Relaxed point defects in Er2Si2O7 (P21/c)

Each is one defect in a periodic cell, named by the atoms that it adds and removes. Nearby atoms may have rearranged, and its site needn't be the most stable one. Unless it was free, the lattice is the bulk crystal's, which may come from another functional.

One O vacancy (Er16O55Si16, charge +2), loosely relaxed in r2SCAN:
87
Lattice="-8.8059 0 -5.4903 0 -10.7215 0 -1.1739 0 10.9959" pbc="T T T"
O -8.33 -8.635 -4.064
Si -8.328 -4.206 -3.599
O -5.684 -10.242 -3.517
Er -6.233 -1.663 -3.288
O -6.159 -7.341 -2.974
O -9.057 -5.511 -2.926
O -4.404 -5.363 -2.746
O -7.365 -3.467 -2.518
Er -7.221 -9.165 -2.206
Si -5.172 -6.56 -1.965
O -7.786 -0.583 -2.017
O -4.019 -7.55 -1.371
O -5.133 -2.169 -1.409
O -8.644 -7.588 -1.35
Si -8.657 -1.218 -0.778
Si -3.985 -1.2 -0.776
O -6.005 -5.9 -0.709
O -1.392 -5.911 -0.674
Er -6.476 -3.726 -0.496
Er -1.792 -3.727 -0.511
O -6.42 -8.732 -0.191
O -1.788 -8.673 -0.099
O -4.782 -0.073 0.111
O -2.959 -1.966 0.229
O -7.646 -1.965 0.259
Er -3.113 -6.88 0.447
Er -7.614 -6.97 0.534
O -3.414 -4.758 0.724
Si -5.423 -9.48 0.837
O -8.047 -4.763 0.941
Si -1.094 -8.895 1.334
O -0.681 -3.216 1.331
O -8.986 -8.518 1.393
O -4.246 -8.529 1.421
O -5.423 -3.175 1.374
Si -9.023 -4.068 2.042
Si -4.257 -4.128 1.972
O -6.249 -10.076 2.119
Er -6.587 -1.487 2.137
O -1.647 -10.167 2.151
Er -2.033 -1.64 2.227
O -1.82 -7.61 2.336
O -6.742 -7.337 2.521
O -4.993 -5.357 2.755
O -3.239 -3.383 2.985
O -8.165 -3.112 3.17
Er -7.947 -9.081 3.275
Er -3.395 -9.234 3.367
O -8.334 -0.552 3.354
O -3.732 -0.645 3.388
Si -0.961 -6.654 3.462
Si -5.724 -6.593 3.534
O -4.558 -7.547 4.13
O -5.735 -2.194 4.083
O -0.997 -2.203 4.112
O -9.301 -7.508 4.174
Si -8.886 -1.824 4.172
O -1.936 -5.96 4.563
Si -4.56 -1.243 4.668
O -6.567 -5.965 4.784
Er -2.368 -3.754 4.971
Er -6.87 -3.84 5.059
O -2.337 -8.758 5.246
O -7.023 -8.757 5.276
O -5.201 -10.651 5.395
O -0.587 -10.72 5.496
O -8.193 -2.049 5.604
O -3.561 -1.99 5.697
Er -8.191 -6.993 6.016
Er -3.506 -6.996 6.001
O -8.59 -4.812 6.178
O -3.977 -4.822 6.214
Si -5.998 -9.524 6.281
Si -1.324 -9.504 6.282
O -4.849 -8.554 6.913
O -5.962 -3.175 6.875
O -1.34 -3.134 6.855
O -2.196 -10.142 7.519
Si -4.81 -4.164 7.471
Er -2.762 -1.559 7.716
O -2.617 -7.257 8.024
O -0.925 -5.212 8.43
O -3.822 -3.382 8.479
Er -3.749 -9.062 8.792
O -4.3 -0.48 9.022
Si -1.653 -6.517 9.103
O -1.65 -2.084 9.571

One O vacancy (Er16O55Si16, charge -2), loosely relaxed in r2SCAN:
87
Lattice="-8.8059 0 -5.4903 0 -10.7215 0 -1.1739 0 10.9959" pbc="T T T"
O -8.466 -8.537 -4.094
O -5.742 -10.223 -3.395
Si -8.214 -4.115 -3.44
Er -6.388 -1.644 -3.105
O -6.229 -7.394 -2.924
O -8.356 -0.525 -2.668
Er -7.525 -9.214 -2.2
Si -5.193 -6.604 -1.95
O -4.012 -7.579 -1.37
O -5.009 -2.205 -1.381
O -8.726 -7.534 -1.338
Si -8.372 -1.351 -0.973
O -1.323 -5.904 -0.753
Si -3.885 -1.213 -0.762
O -6.004 -5.857 -0.735
Er -6.589 -3.538 -0.486
Er -1.732 -3.729 -0.42
O -9.044 -10.541 -0.33
O -6.459 -8.767 -0.254
O -1.742 -8.679 -0.313
O -4.677 -10.716 -0.009
O -2.876 -1.937 0.285
Er -2.944 -6.96 0.479
Er -7.588 -6.945 0.474
O -7.851 -1.975 0.575
Si -0.808 -9.487 0.748
O -8.084 -4.803 0.74
Si -5.441 -9.508 0.767
O -3.369 -4.808 0.759
O -8.935 -8.548 1.37
O -4.32 -8.49 1.364
O -0.639 -3.181 1.391
O -5.392 -3.141 1.355
O -1.818 -10.08 1.876
O -6.265 -10.15 2.035
Si -8.929 -4.156 1.987
Si -4.22 -4.091 1.967
Er -6.756 -1.603 2.32
Er -1.805 -1.534 2.327
O -6.733 -7.274 2.519
O -2.084 -7.308 2.51
O -0.298 -5.374 2.724
O -9.617 -5.418 2.769
O -4.979 -5.286 2.806
O -7.932 -3.421 3.04
O -3.191 -3.334 2.964
Er -3.271 -9.106 3.232
Er -7.896 -9.077 3.25
Si -1.059 -6.554 3.525
O -8.348 -0.503 3.534
Si -5.734 -6.518 3.557
O -3.635 -0.541 3.551
O -4.593 -7.52 4.148
O -9.277 -7.571 4.172
O -5.662 -2.215 4.162
O -0.983 -2.217 4.234
Si -9.235 -1.185 4.732
Si -4.523 -1.217 4.747
O -6.608 -5.912 4.798
O -1.924 -5.904 4.763
Er -2.36 -3.727 4.99
Er -7.07 -3.739 5.071
O -2.286 -8.782 5.213
O -7.068 -8.796 5.322
O -5.302 -0.013 5.526
O -3.545 -1.992 5.782
O -8.228 -1.929 5.753
Er -3.488 -6.993 5.994
Si -1.175 -9.579 6.128
Er -8.222 -6.994 6.062
O -8.674 -4.853 6.209
O -3.99 -4.83 6.234
Si -6.071 -9.561 6.355
O -4.888 -8.57 6.9
O -1.36 -3.274 6.92
O -6.033 -3.207 6.938
O -2.053 -10.311 7.327
Si -4.854 -4.187 7.483
Er -2.642 -1.675 7.762
O -2.601 -7.35 8.002
O -5.586 -5.467 8.178
O -3.833 -3.461 8.525
Er -3.771 -9.111 8.71
Si -1.61 -6.584 9.047
O -4.171 -0.533 9.019
O -1.548 -2.196 9.613
O -1.259 -10.696 10.93

One O vacancy (Er16O55Si16, charge -1, atomic moments summing to 0.6 μB), loosely relaxed in r2SCAN:
87
Lattice="-8.8059 0 -5.4903 0 -10.7215 0 -1.1739 0 10.9959" pbc="T T T"
O -8.797 -10.689 -5.482
O -8.423 -8.521 -4.073
Si -8.146 -4.232 -3.716
O -5.692 -10.187 -3.47
Er -6.179 -1.65 -3.227
O -6.151 -7.339 -2.97
O -8.953 -5.559 -3.006
O -4.386 -5.364 -2.719
O -7.357 -3.404 -2.472
Er -7.312 -9.099 -2.247
Si -5.15 -6.576 -1.951
O -7.788 -0.545 -2.017
O -4.013 -7.572 -1.351
O -5.089 -2.189 -1.377
O -8.689 -7.555 -1.339
O -1.425 -5.949 -0.826
Si -8.638 -1.202 -0.778
Si -3.931 -1.227 -0.769
O -5.999 -5.925 -0.707
Er -6.469 -3.754 -0.514
Er -1.65 -3.782 -0.464
O -6.46 -8.774 -0.209
O -1.775 -8.764 -0.221
O -9.355 -10.698 0.018
O -4.693 -0.026 0.038
O -7.625 -1.959 0.239
O -2.906 -1.987 0.233
Er -7.633 -6.979 0.515
Er -2.945 -6.982 0.501
O -8.075 -4.804 0.702
Si -5.45 -9.531 0.815
Si -0.761 -9.501 0.81
O -3.367 -4.829 0.777
O -8.985 -8.534 1.431
O -4.304 -8.543 1.408
O -5.39 -3.172 1.359
O -0.643 -3.211 1.407
Si -8.948 -4.165 1.935
O -1.615 -10.19 2.027
Si -4.245 -4.144 1.977
O -6.311 -10.173 2.05
Er -2.009 -1.655 2.239
Er -6.767 -1.626 2.263
O -2.054 -7.372 2.506
O -6.758 -7.295 2.55
O -5.017 -5.317 2.811
O -7.946 -3.406 2.959
O -3.24 -3.369 2.991
Er -7.913 -9.073 3.314
Er -3.231 -9.123 3.26
Si -0.987 -6.578 3.45
O -3.684 -0.563 3.464
O -8.365 -0.523 3.494
Si -5.762 -6.54 3.591
O -5.728 -2.181 4.132
O -1.011 -2.158 4.146
O -9.313 -7.544 4.166
O -4.596 -7.526 4.158
O -1.847 -5.839 4.648
Si -9.235 -1.176 4.717
Si -4.567 -1.19 4.696
O -6.631 -5.893 4.825
Er -7.16 -3.755 5.037
Er -2.377 -3.717 4.995
O -2.322 -8.752 5.266
O -7.092 -8.683 5.33
O -5.31 -10.648 5.424
O -8.232 -1.93 5.749
O -3.565 -1.933 5.74
Er -3.476 -6.976 5.983
Er -8.322 -6.842 6.067
O -3.941 -4.823 6.25
Si -6.049 -9.473 6.293
Si -1.323 -9.51 6.304
O -4.868 -8.519 6.881
O -5.964 -3.176 6.868
O -1.297 -3.174 6.853
O -2.199 -10.187 7.51
Si -4.818 -4.156 7.475
Er -2.672 -1.626 7.757
O -2.627 -7.38 7.98
O -0.9 -5.439 8.106
O -3.804 -3.405 8.5
Er -3.816 -9.105 8.744
Si -1.64 -6.582 9.006
O -4.26 -0.545 8.997
O -1.584 -2.136 9.601

One O vacancy (Er16O55Si16, charge -4), loosely relaxed in r2SCAN:
87
Lattice="-8.8059 0 -5.4903 0 -10.7215 0 -1.1739 0 10.9959" pbc="T T T"
O -8.469 -8.605 -4.079
O -5.648 -10.137 -3.414
Er -6.162 -1.663 -3.201
O -6.186 -7.258 -3.001
Si -8.252 -3.578 -2.505
Er -7.325 -9.084 -2.269
O -7.757 -0.458 -2.125
Si -5.114 -6.572 -1.986
O -4.01 -7.634 -1.399
O -8.66 -7.447 -1.44
O -5.062 -2.213 -1.377
O -1.493 -5.975 -0.891
Si -8.544 -1.315 -0.922
O -5.884 -5.919 -0.689
Si -3.871 -1.308 -0.744
Er -6.615 -3.686 -0.551
O -1.782 -8.779 -0.281
O -6.433 -8.822 -0.249
O -9.109 -10.579 -0.089
Er -1.14 -3.953 -0.046
O -4.667 -0.137 0.135
O -2.824 -2.065 0.226
O -7.608 -1.839 0.35
Er -7.581 -6.975 0.444
Er -2.921 -6.994 0.504
Si -5.448 -9.577 0.797
Si -0.816 -9.54 0.78
O -8 -4.877 0.844
O -3.268 -4.875 0.906
O -5.369 -3.197 1.35
O -4.323 -8.563 1.366
O -8.989 -8.474 1.389
O -0.573 -2.978 1.807
O -0.476 -5.912 1.882
O -1.734 -10.206 1.953
Si -8.909 -4.171 1.99
Si -4.246 -4.176 2.003
O -6.317 -10.14 2.065
Er -6.705 -1.613 2.278
Er -2.186 -1.59 2.277
O -2.184 -7.557 2.54
O -6.793 -7.283 2.561
O -5.055 -5.337 2.824
O -7.91 -3.382 2.986
O -3.303 -3.373 3.056
Si -1.033 -6.609 3.247
Er -3.343 -9.159 3.28
Er -7.96 -9.034 3.311
O -3.838 -0.583 3.467
O -8.356 -0.51 3.49
Si -5.81 -6.54 3.626
O -4.644 -7.553 4.16
O -9.348 -7.508 4.178
O -5.758 -2.2 4.19
O -1.289 -1.785 4.23
O -1.9 -5.872 4.473
Si -9.198 -1.171 4.727
Si -4.591 -1.243 4.77
O -6.624 -5.904 4.884
Er -2.17 -3.71 4.92
Er -7.194 -3.769 5.052
O -2.318 -8.814 5.234
O -7.113 -8.759 5.298
O -9.061 -4.698 5.389
O -5.296 -10.694 5.523
O -3.56 -1.969 5.784
O -8.172 -1.846 5.773
Er -3.425 -6.963 5.906
Si -1.233 -9.558 6.22
Er -8.644 -6.658 6.18
O -3.831 -4.824 6.21
Si -6.062 -9.462 6.295
O -4.855 -8.499 6.831
O -5.955 -3.259 6.867
O -1.216 -3.171 6.851
O -2.116 -10.251 7.444
Si -4.738 -4.187 7.443
Er -2.632 -1.723 7.811
O -2.608 -7.398 7.918
O -0.952 -5.393 8.136
O -5.444 -5.462 8.182
O -3.77 -3.419 8.477
Er -3.796 -9.122 8.67
Si -1.679 -6.575 8.974
O -4.22 -0.548 9.044
O -1.502 -2.217 9.671
O -1.217 -10.698 10.94

One O vacancy (Er16O55Si16, charge -3, atomic moments summing to 0.6 μB), loosely relaxed in r2SCAN:
87
Lattice="-8.8059 0 -5.4903 0 -10.7215 0 -1.1739 0 10.9959" pbc="T T T"
O -8.46 -8.521 -4.087
O -5.688 -10.185 -3.446
O -9.033 -5.694 -3.281
Er -6.206 -1.709 -3.205
O -6.186 -7.278 -2.997
Si -8.383 -4.027 -2.699
Er -7.302 -9.086 -2.29
Si -5.12 -6.575 -1.996
O -7.77 -0.495 -2.047
O -4.028 -7.64 -1.403
O -8.671 -7.524 -1.372
O -5.085 -2.25 -1.387
O -1.473 -6.015 -0.823
Si -3.9 -1.327 -0.763
Si -8.624 -1.111 -0.792
O -5.88 -5.928 -0.69
Er -6.656 -3.748 -0.623
O -1.804 -8.773 -0.256
O -6.431 -8.832 -0.246
Er -1.22 -3.901 -0.218
O -9.175 -10.517 0.017
O -4.684 -0.148 0.104
O -2.831 -2.054 0.213
O -7.667 -1.903 0.257
Er -7.564 -6.99 0.482
Er -3.004 -6.984 0.47
Si -5.446 -9.598 0.797
Si -0.788 -9.494 0.782
O -8.023 -4.894 0.852
O -3.255 -4.852 0.866
O -5.391 -3.216 1.313
O -4.311 -8.595 1.384
O -9.005 -8.429 1.456
O -0.622 -3.124 1.727
O -6.335 -10.176 2.04
O -1.649 -10.187 1.988
Si -8.939 -4.18 1.989
Si -4.237 -4.157 1.969
Er -6.727 -1.65 2.24
Er -2.115 -1.61 2.248
O -2.082 -7.447 2.467
O -6.757 -7.294 2.566
O -5.013 -5.343 2.794
O -7.936 -3.385 2.982
O -3.294 -3.349 3.028
Er -3.251 -9.119 3.269
Er -7.922 -9.046 3.329
Si -0.998 -6.601 3.366
O -8.345 -0.508 3.474
O -3.76 -0.54 3.462
Si -5.768 -6.532 3.611
O -5.74 -2.179 4.135
O -9.324 -7.514 4.173
O -4.604 -7.543 4.152
O -1.167 -1.842 4.204
O -1.909 -5.905 4.558
Si -4.573 -1.217 4.723
Si -9.199 -1.143 4.71
O -6.589 -5.893 4.87
Er -2.174 -3.723 4.91
Er -7.215 -3.755 5.043
O -2.331 -8.755 5.274
O -7.112 -8.718 5.323
O -9.082 -4.727 5.374
O -5.313 -10.685 5.477
O -3.542 -1.943 5.745
O -8.199 -1.857 5.76
Er -3.488 -6.945 5.966
Er -8.527 -6.675 6.116
O -3.834 -4.793 6.215
Si -6.07 -9.483 6.292
Si -1.292 -9.463 6.312
O -1.234 -3.166 6.843
O -4.876 -8.527 6.86
O -5.946 -3.238 6.87
O -2.154 -10.215 7.493
Si -4.74 -4.177 7.452
Er -2.664 -1.703 7.78
O -2.629 -7.405 7.958
O -5.442 -5.473 8.165
O -1.004 -5.372 8.163
O -3.76 -3.44 8.51
Er -3.818 -9.141 8.706
Si -1.678 -6.591 9.001
O -4.26 -0.575 9.011
O -1.524 -2.155 9.636
O -1.17 -10.648 10.945

One O vacancy (Er16O55Si16, charge +1, atomic moments summing to 0.5 μB), loosely relaxed in r2SCAN:
87
Lattice="-8.8059 0 -5.4903 0 -10.7215 0 -1.1739 0 10.9959" pbc="T T T"
O -8.388 -8.546 -4.093
Si -8.406 -4.146 -3.578
O -5.709 -10.126 -3.468
Er -6.078 -1.497 -3.34
O -6.167 -7.355 -2.958
O -9.064 -5.281 -2.63
Er -7.347 -9.107 -2.218
O -7.724 -0.625 -2.074
Si -5.152 -6.585 -1.953
O -3.99 -7.549 -1.354
O -5.17 -2.214 -1.428
O -8.684 -7.535 -1.341
Si -8.618 -1.22 -0.827
Si -4.005 -1.225 -0.817
O -6.017 -5.893 -0.739
O -1.301 -5.901 -0.709
Er -1.823 -3.746 -0.542
Er -6.405 -3.758 -0.379
O -1.749 -8.76 -0.225
O -6.451 -8.744 -0.219
O -9.344 -10.688 -0.084
O -4.758 -0.031 -0.011
O -0.012 -0.018 0.014
O -7.628 -1.987 0.211
O -2.994 -1.979 0.209
Er -7.616 -6.981 0.528
Er -2.927 -6.987 0.5
O -3.411 -4.82 0.722
Si -5.449 -9.517 0.801
Si -0.741 -9.515 0.8
O -8.061 -4.806 0.751
O -0.736 -3.17 1.322
O -8.976 -8.551 1.398
O -4.274 -8.561 1.39
O -5.405 -3.19 1.386
O -6.315 -10.17 2.031
O -1.595 -10.165 2.042
Si -4.235 -4.169 1.978
Si -8.947 -4.147 1.966
Er -2.104 -1.596 2.227
Er -6.786 -1.591 2.261
O -6.736 -7.332 2.532
O -2.024 -7.271 2.519
O -4.989 -5.357 2.781
O -7.947 -3.378 2.99
O -3.229 -3.387 2.975
Er -7.916 -9.103 3.264
Er -3.204 -9.081 3.258
O -8.38 -0.552 3.497
O -3.687 -0.522 3.489
Si -5.735 -6.578 3.565
Si -1.031 -6.55 3.579
O -5.696 -2.181 4.098
O -0.949 -2.209 4.052
O -9.27 -7.539 4.161
O -4.573 -7.544 4.159
Si -9.252 -1.221 4.713
Si -4.541 -1.209 4.706
O -6.607 -5.909 4.783
O -1.889 -5.904 4.811
Er -7.04 -3.751 4.978
Er -2.354 -3.742 4.988
O -7.013 -8.748 5.263
O -2.325 -8.748 5.266
O -5.314 -0.048 5.556
O -8.242 -1.982 5.745
O -3.525 -1.974 5.714
Er -8.181 -7.005 6.016
Er -3.502 -6.974 6.017
O -3.989 -4.807 6.206
Si -6.007 -9.491 6.29
Si -1.313 -9.526 6.268
O -8.635 -4.817 6.283
O -1.287 -3.171 6.841
O -4.847 -8.539 6.894
O -6.022 -3.184 6.865
Si -4.853 -4.165 7.438
O -2.176 -10.207 7.487
Er -2.67 -1.629 7.736
O -2.628 -7.335 8.035
O -5.597 -5.377 8.228
O -0.889 -5.355 8.247
O -3.853 -3.399 8.462
Er -3.793 -9.113 8.752
O -4.333 -0.564 8.937
Si -1.62 -6.568 9.053
O -1.601 -2.192 9.601

One O vacancy (Er32O111Si32), relaxed in r2SCAN:
175
Lattice="-8.219 0 -10.9882 9.3929 -10.7215 -0.0076 -9.3929 -10.7215 0.0076" pbc="T T T"
O -12.884 -10.715 -10.962
O -11.177 -12.717 -10.766
O -6.47 -12.693 -10.761
O -1.804 -12.698 -10.759
O -6.559 -1.83 -10.679
Er -11.049 -17.759 -10.502
Er -6.446 -17.721 -10.49
Er -11.135 -6.971 -10.475
Er -6.44 -6.963 -10.482
Si 0.563 -9.749 -10.36
O -6.905 -15.546 -10.264
O -11.602 -4.806 -10.264
O -6.935 -4.795 -10.255
O -11.578 -15.598 -10.248
Si -13.644 -9.506 -10.18
Si -8.961 -9.51 -10.191
Si -4.257 -9.509 -10.197
O -7.719 -19.443 -9.707
O -13.618 -13.922 -9.65
O -8.92 -13.904 -9.641
O -4.235 -13.903 -9.639
O -3.064 -8.569 -9.612
O -12.498 -8.522 -9.582
O -7.805 -8.535 -9.594
O -8.947 -3.192 -9.61
O -0.348 -10.292 -9.079
Si -12.457 -14.901 -9.05
Si -7.762 -14.874 -9.039
Si -3.088 -14.887 -9.044
O -9.826 -10.176 -8.967
O -5.122 -10.17 -8.971
Si -7.78 -4.146 -9.008
O -14.494 -10.169 -8.945
Er -10.29 -12.345 -8.755
Er -5.59 -12.336 -8.753
Er -0.922 -12.38 -8.741
Er -5.563 -1.61 -8.722
O -5.597 -18.06 -8.468
O -0.82 -7.357 -8.486
O -10.266 -7.325 -8.46
O -5.558 -7.334 -8.474
O -3.839 -16.109 -8.279
O -8.505 -16.084 -8.242
O -8.508 -5.36 -8.208
O -3.816 -5.361 -8.228
O -11.454 -14.124 -8.027
O -6.76 -14.112 -8.011
O -2.092 -14.147 -7.996
O -6.752 -3.393 -8.004
Er -6.755 -19.846 -7.752
Er -1.981 -9.122 -7.769
Er -11.438 -9.102 -7.727
Er -6.734 -9.103 -7.736
Si -4.58 -17.299 -7.454
O -11.891 -11.271 -7.506
O -7.201 -11.266 -7.513
O -2.495 -11.264 -7.515
O 2.218 -11.284 -7.505
Si -9.262 -6.574 -7.429
Si -4.541 -6.589 -7.448
Si 0.149 -6.569 -7.449
O -3.422 -18.266 -6.85
O -9.222 -12.899 -6.888
O -4.52 -12.899 -6.891
O 0.181 -12.916 -6.891
O -3.378 -7.575 -6.874
O 1.302 -7.548 -6.858
O -4.498 -2.197 -6.873
O -8.104 -7.551 -6.841
Si -12.746 -11.93 -6.272
Si -8.071 -11.921 -6.287
Si -3.365 -11.927 -6.289
Si 1.34 -11.948 -6.291
O -5.429 -16.62 -6.226
O -0.732 -16.633 -6.21
O -5.394 -5.931 -6.209
O -0.726 -5.91 -6.232
Er -10.589 -14.461 -6
Er -1.191 -14.468 -5.994
Er -5.884 -14.449 -5.989
Er -5.859 -3.757 -5.999
O -5.874 -19.482 -5.731
O -5.861 -8.757 -5.721
O -1.149 -8.764 -5.733
O -10.565 -8.735 -5.72
O -8.814 -10.71 -5.49
O -4.109 -10.722 -5.494
O 0.595 -10.733 -5.498
O -4.109 0 -5.494
O -7.069 -12.679 -5.255
O -2.357 -12.686 -5.267
O 2.347 -12.708 -5.268
O -2.345 -1.961 -5.257
Er -2.36 -17.686 -4.989
Er -7.027 -6.975 -4.994
Er -2.334 -6.994 -4.999
Er 2.371 -6.982 -4.988
O -7.492 -15.533 -4.756
O -2.824 -15.512 -4.779
O -7.486 -4.81 -4.778
O -2.789 -4.823 -4.762
Si -9.558 -9.495 -4.697
Si -4.854 -9.517 -4.699
Si -0.148 -9.522 -4.701
Si 4.528 -9.513 -4.716
O -3.72 -19.246 -4.115
O -9.52 -13.896 -4.13
O -4.841 -13.869 -4.114
O -0.114 -13.892 -4.147
O -8.399 -8.527 -4.097
O -3.698 -8.544 -4.097
O 1.004 -8.544 -4.1
O -4.797 -3.177 -4.138
Si 1.043 -14.869 -3.559
Si -8.368 -14.875 -3.539
Si -3.678 -14.854 -3.54
O -10.437 -10.159 -3.483
O -5.723 -10.179 -3.473
O -1.017 -10.178 -3.475
O 3.673 -10.172 -3.482
Si -3.638 -4.144 -3.533
Er -1.485 -12.34 -3.251
Er 3.22 -12.341 -3.261
Er -6.237 -12.322 -3.219
Er -1.463 -1.597 -3.236
O -1.466 -18.05 -2.984
O -6.126 -7.296 -2.992
O -1.458 -7.331 -2.977
O 3.236 -7.319 -2.961
O -4.402 -16.083 -2.76
O 0.289 -16.083 -2.78
O 0.287 -5.359 -2.746
O -4.38 -5.334 -2.709
O -7.398 -14.086 -2.501
O -2.661 -14.11 -2.514
O 2.047 -14.119 -2.528
O -2.621 -3.383 -2.52
Er -2.655 -19.833 -2.266
Er -7.297 -9.063 -2.247
Er -2.628 -9.107 -2.235
Er 2.072 -9.098 -2.233
Si -0.438 -17.297 -1.98
O -3.096 -11.273 -2.017
O 1.608 -11.267 -2.021
O 6.276 -11.274 -2.043
O -7.87 -11.152 -1.909
Si -5.131 -6.556 -1.944
Si -0.456 -6.57 -1.949
Si 4.239 -6.543 -1.938
O 0.729 -18.251 -1.378
O -5.154 -12.874 -1.376
O -0.413 -12.908 -1.394
O 4.28 -12.921 -1.406
O -3.983 -7.54 -1.349
O 0.702 -7.539 -1.347
O 5.4 -7.521 -1.338
O -0.499 -2 -1.281
Si -3.961 -11.934 -0.79
Si 0.743 -11.933 -0.797
Si 5.425 -11.937 -0.808
O -1.283 -16.648 -0.733
O 3.384 -16.638 -0.724
O -1.313 -5.897 -0.725
O 3.36 -5.845 -0.74
Si -8.781 -11.694 -0.628
Er -1.779 -14.48 -0.506
Er 2.917 -14.472 -0.513
Er -1.772 -3.722 -0.498
Er 2.831 -3.684 -0.486
O -1.659 -19.613 -0.309
O -1.749 -8.75 -0.227
O -6.414 -8.746 -0.228
O 2.959 -8.726 -0.222
O 0.001 -10.722 0
O 4.666 -10.729 -0.026
